Relaxed point defects in Zr2Re7N14 (C2221)

Each is one defect in a periodic cell, named by the atoms that it adds and removes. Nearby atoms may have rearranged, and its site needn't be the most stable one. Unless it was free, the lattice is the bulk crystal's, which may come from another functional.

One N vacancy (N55Re28Zr8), relaxed in PBEsol:
91
Lattice="0 9.782 0 -9.8643 12.2275 0 0 0 10.8581" pbc="T T T"
Zr -4.32 7.327 0.005
Zr -9.789 12.261 0.023
Zr -4.348 12.254 0.024
Zr -9.824 17.108 0.01
N -2.827 6.538 1.423
N -8.44 11.415 1.449
N -5.652 11.376 1.433
N -2.835 11.43 1.433
N -5.665 16.241 1.434
N -8.449 16.258 1.41
N -9.857 18.726 1.438
N -1.4 4.066 1.457
N -7.03 8.934 1.496
N -4.206 8.924 1.462
N -1.386 8.964 1.465
N -9.844 13.85 1.452
N -4.231 13.828 1.474
Re -4.211 5.685 2.673
Re -1.439 5.71 2.679
Re -5.643 8.119 2.714
Re -2.795 8.131 2.734
Re -7.046 10.564 2.669
Re -4.21 10.572 2.681
Re -1.434 10.609 2.692
Re -8.446 13.035 2.749
Re -5.624 12.995 2.737
Re -2.804 13.028 2.74
Re -9.855 15.463 2.704
Re -7.08 15.488 2.694
Re -8.427 17.924 2.7
Re -9.848 20.345 2.699
N -2.819 6.506 3.897
N -0.004 6.5 3.939
N -5.641 11.349 3.942
N -2.827 11.39 3.904
N -7.036 13.854 3.947
N -5.612 16.279 3.94
N -0.036 1.653 3.969
N -1.4 4.079 3.953
N -4.213 8.941 3.956
N -7.03 8.957 3.961
N -1.388 8.962 3.955
N -8.436 11.352 3.952
N -4.191 13.855 3.97
N -8.475 16.305 3.956
Zr -5.593 14.661 5.341
Zr -0.024 4.892 5.4
Zr -5.567 9.77 5.402
Zr -9.841 12.249 5.367
N -0.007 3.287 6.878
N -4.236 5.717 6.874
N -1.401 5.718 6.873
N -5.646 8.182 6.905
N -2.828 8.173 6.927
N -0.009 8.185 6.88
N -7.033 10.581 6.859
N -4.223 10.612 6.868
N -1.388 10.595 6.868
N -8.456 13.059 6.885
N -5.643 13.082 6.895
N -2.825 13.063 6.921
N -7.032 15.48 6.859
N -8.463 17.951 6.892
Re -0.002 1.662 8.122
Re -1.44 4.079 8.138
Re -2.812 6.541 8.092
Re -0.005 6.56 8.129
Re -1.435 8.97 8.142
Re -8.429 11.415 8.111
Re -5.65 11.431 8.104
Re -2.805 11.431 8.086
Re -4.214 13.874 8.145
Re -8.43 16.307 8.113
Re -5.652 16.318 8.111
Re -7.059 8.988 8.165
Re -4.214 8.985 8.152
Re -7.055 13.882 8.153
N -7.038 10.62 9.329
N -7.042 15.507 9.328
N -4.219 5.738 9.359
N -1.404 5.718 9.363
N -2.835 8.136 9.398
N -5.643 8.17 9.388
N -4.215 10.644 9.353
N -1.397 10.607 9.363
N -2.836 13.023 9.39
N -8.46 13.056 9.375
N -5.648 13.064 9.379
N -9.862 15.512 9.368
N -8.471 17.943 9.381
N -9.857 20.415 9.374
